Relaxed surfaces of HoCuZn2O4 (P-3m1)

Miller indices refer to the conventional cell with roughly a = 3.4 Å, c = 10.8 Å. A slab's termination, or an adsorbate's site, needn't be the most stable one. Unless it was free, the lattice is the bulk crystal's, which may come from another functional.

A (10-10) slab (4 Cu, 4 Ho, 16 O and 8 Zn atoms), relaxed in r2SCAN:
32
Lattice="3.3776 0 0 0 10.7526 0 0 0 26.0652" pbc="T T F"
O 0 9.708 7.681
Zn 0 7.919 8.162
Ho 1.689 0.025 8.582
O 1.689 7.207 8.753
O 1.689 3.576 8.874
Cu 1.689 5.364 8.854
O 0 1.108 9.565
Zn 0 3.105 9.633
O 1.689 9.708 10.492
Zn 1.689 7.752 10.732
Ho 0 0.083 11.541
Cu 0 5.381 11.604
O 0 7.23 11.58
O 0 3.545 11.658
Zn 1.689 3.057 12.522
O 1.689 1.087 12.583
Zn 0 7.696 13.543
O 0 9.666 13.482
O 1.689 7.208 14.407
O 1.689 3.523 14.485
Cu 1.689 5.372 14.461
Ho 1.689 10.67 14.524
Zn 0 3.001 15.333
O 0 1.044 15.574
Zn 1.689 7.648 16.433
O 1.689 9.644 16.501
Cu 0 5.388 17.211
O 0 7.176 17.191
O 0 3.546 17.312
Ho 0 10.728 17.483
Zn 1.689 2.833 17.904
O 1.689 1.045 18.384

A (11-20) slab (7 Cu, 7 Ho, 28 O and 14 Zn atoms), relaxed in r2SCAN:
56
Lattice="5.8501 0 0 0 10.7526 0 0 0 25.4727" pbc="T T F"
Ho 0 0 7.67
O 1.851 1.121 7.651
O 3.999 9.632 7.651
O 5.805 3.582 7.807
O 0.045 7.171 7.807
Cu 0 5.376 7.876
Zn 1.678 2.927 8.094
Zn 4.172 7.825 8.094
Ho 2.925 0 9.199
O 4.91 1.076 9.249
O 0.94 9.676 9.249
Zn 4.829 3.072 9.384
Zn 1.022 7.681 9.384
O 2.907 3.542 9.467
Cu 2.925 5.376 9.489
O 2.943 7.21 9.467
Ho 0 0 11.027
O 1.958 1.074 11.009
O 3.892 9.679 11.009
Zn 1.899 3.016 11.118
O 5.824 3.533 11.081
Cu 0 5.376 11.066
O 0.026 7.22 11.081
Zn 3.951 7.736 11.118
Ho 2.925 0 12.736
O 4.889 1.085 12.736
Zn 4.846 3.043 12.736
O 2.913 3.542 12.736
Cu 2.925 5.376 12.736
O 2.938 7.211 12.736
Zn 1.005 7.71 12.736
O 0.962 9.668 12.736
Ho 0 0 14.446
Zn 1.899 3.016 14.354
O 5.824 3.533 14.391
Cu 0 5.376 14.407
O 0.026 7.22 14.391
Zn 3.951 7.736 14.354
O 1.958 1.074 14.463
O 3.892 9.679 14.463
O 2.907 3.542 16.006
Cu 2.925 5.376 15.983
O 2.943 7.21 16.006
Zn 4.829 3.072 16.088
Zn 1.022 7.681 16.088
O 4.91 1.076 16.224
O 0.94 9.676 16.224
Ho 2.925 0 16.274
Zn 1.678 2.927 17.378
Zn 4.172 7.825 17.378
Cu 0 5.376 17.597
O 5.805 3.582 17.666
O 0.045 7.171 17.666
Ho 0 0 17.802
O 1.851 1.121 17.821
O 3.999 9.632 17.821

A (11-21) slab (14 Cu, 14 Ho, 56 O and 28 Zn atoms), relaxed in r2SCAN:
112
Lattice="11.2706 0 0 -3.0366 11.2993 0 0 0 27.0183" pbc="T T F"
O 0.503 2.925 7.624
Ho 1.203 0.818 7.721
O -1.434 9.963 7.833
Zn 1.506 4.373 8.253
O 1.763 6.181 8.368
O 3.183 0.94 8.455
Zn 0.232 10.256 8.654
Cu 4.92 1.376 8.763
Cu 3.431 6.75 8.755
O 6.65 1.777 8.943
O 5.094 7.4 8.966
O 7.074 9.978 9.112
O 8.642 4.244 9.158
Ho 8.79 8.553 9.199
Ho 10.241 2.842 9.287
Zn 6.913 3.591 9.32
Zn 5.398 9.193 9.292
O -1.057 6.986 9.54
O 0.56 1.133 9.666
Zn 0.816 7.155 9.75
O 2.338 3.648 9.982
O 0.91 9.216 10.047
Zn 2.406 1.749 10.226
Cu 4.067 4.167 10.276
Cu 2.627 9.731 10.362
Zn 7.317 0.918 10.54
O 5.822 4.594 10.571
Zn 5.804 6.584 10.57
O 4.362 10.239 10.607
O 9.188 1.526 10.721
O 7.648 7.204 10.72
Ho 9.188 5.598 10.82
Ho 7.553 11.113 10.93
O -0.487 3.937 11.032
O -2.046 9.579 11.075
Zn 1.35 4.479 11.49
O 1.353 6.434 11.579
Zn -0.213 9.984 11.562
O 2.917 0.673 11.73
Cu 3.107 6.883 11.876
Cu 4.665 1.187 11.966
O 6.408 1.721 12.155
O 4.857 7.339 12.204
Zn 6.366 3.717 12.282
Zn 4.787 9.309 12.337
O 8.21 4.263 12.508
Ho 9.725 2.642 12.635
O 6.643 9.868 12.565
Ho 8.179 8.242 12.657
O -0.029 0.983 12.809
O -1.522 6.67 12.793
Zn 0.332 7.168 13.099
Zn 1.796 1.5 13.179
O 1.856 3.495 13.151
O 0.368 9.161 13.234
Cu 3.598 3.981 13.469
Cu 2.105 9.667 13.549
Zn 6.945 0.849 13.839
O 5.335 4.487 13.785
Zn 5.372 6.481 13.919
O 3.848 10.153 13.867
O 8.769 1.366 14.21
O 7.225 6.978 14.226
Ho 8.795 5.406 14.362
Ho 7.249 11.006 14.383
O -0.94 3.78 14.453
O -2.506 9.385 14.51
Zn 0.916 4.339 14.682
Zn -0.663 9.931 14.736
O 0.847 6.309 14.814
O 2.332 0.628 14.864
Cu 4.075 1.162 15.052
Cu 2.597 6.765 15.142
O 5.823 1.676 15.288
O 4.351 7.214 15.439
Zn 5.916 3.664 15.457
Zn 4.353 9.169 15.528
O 7.75 4.069 15.943
O 6.191 9.712 15.986
Ho 9.422 2.535 16.089
Ho 7.786 8.051 16.198
O 10.823 0.823 16.298
O 9.326 6.445 16.298
O 1.342 3.409 16.412
Zn -0.1 7.064 16.448
O -0.119 9.054 16.448
Zn 1.423 1.431 16.478
Cu 3.076 3.917 16.656
Cu 1.636 9.481 16.742
Zn 6.335 0.6 16.792
O 4.793 4.432 16.972
O 3.365 10 17.036
Zn 4.887 6.493 17.268
O 8.18 1.216 17.352
O 6.761 6.662 17.478
Zn 0.305 4.455 17.727
Zn -1.209 10.057 17.699
Ho 6.733 10.806 17.731
Ho 8.184 5.095 17.82
O 9.9 3.67 17.906
O 8.333 9.404 17.86
O 2.09 0.572 18.075
O 0.609 6.248 18.052
Cu 3.82 0.972 18.255
Cu 2.272 6.898 18.263
Zn 5.471 3.392 18.364
O 5.557 1.409 18.563
O 3.94 7.467 18.651
Zn 4.198 9.275 18.765
O 7.138 3.685 19.186
Ho 7.537 1.531 19.298
O 5.201 10.723 19.395

A (10-13) slab (10 Cu, 10 Ho, 40 O and 20 Zn atoms), relaxed in r2SCAN:
80
Lattice="6.7551 0 0 1.6888 13.8788 0 0 0 26.6709" pbc="T T F"
Zn 1.245 0.549 8.333
Zn 4.568 0.615 8.336
O 2.91 1.468 8.348
Cu 6.744 3.392 8.335
O 3.181 12.576 8.309
O 6.329 1.532 8.415
O 6.591 12.65 8.363
O 6.863 5.201 8.742
O 3.489 5.216 8.842
Zn 1.842 6.126 8.835
Zn 5.141 6.138 8.819
Ho 1.515 11.604 9.279
Ho 4.896 11.642 9.284
O 1.661 7.847 9.529
O 5.07 7.861 9.525
Cu 2.375 2.503 9.742
Cu 5.675 2.222 10.083
O 3.233 10.512 10.289
O 6.595 10.518 10.281
Zn 3.531 4.677 10.735
Zn 6.875 4.643 10.774
Ho 3.363 8.332 10.833
Ho 6.741 8.35 10.843
O 1.815 3.663 11.071
O 5.177 3.643 11.175
O 1.554 12.733 11.158
O 4.919 12.732 11.176
Zn 3.228 11.84 11.806
Zn 6.616 11.859 11.798
O 3.382 6.235 11.88
O 6.76 6.226 11.854
Cu 3.35 0.449 12.049
Cu 6.686 0.463 12.017
O 1.679 8.568 12.419
O 5.05 8.551 12.388
Zn 1.763 3.012 12.925
Zn 5.128 2.996 13.014
O 3.438 1.919 13.139
O 6.829 1.919 13.122
Ho 1.689 6.481 13.335
Ho 5.066 6.481 13.335
O 3.303 11.043 13.549
O 6.694 11.044 13.531
Zn 1.614 9.95 13.746
Zn 5.005 9.966 13.657
O 1.699 4.394 14.252
O 5.083 4.411 14.283
Cu 6.782 12.513 14.622
Cu 3.446 12.499 14.654
O 3.373 6.736 14.817
O 6.75 6.728 14.791
Zn 0.15 1.122 14.865
Zn 3.517 1.103 14.873
O 1.824 0.229 15.513
O 5.214 0.23 15.495
O 4.955 9.319 15.496
O 1.562 9.299 15.599
Ho 3.391 4.612 15.828
Ho 6.769 4.63 15.838
Zn 3.257 8.319 15.897
Zn 6.602 8.286 15.935
O 3.538 2.444 16.39
O 6.899 2.45 16.382
Cu 4.458 10.74 16.588
Cu 7.758 10.459 16.929
O 1.716 5.116 17.142
O 5.063 5.101 17.146
Ho 5.237 1.32 17.387
Ho 1.862 1.359 17.392
Zn 1.535 6.836 17.836
O 6.644 7.746 17.829
Zn 4.992 6.824 17.852
O 3.27 7.761 17.929
O 3.541 0.312 18.307
Cu 3.389 9.571 18.336
O 3.804 11.43 18.256
O 7.222 11.494 18.323
Zn 5.565 12.348 18.335
Zn 2.133 12.413 18.337
O 0.196 0.387 18.362
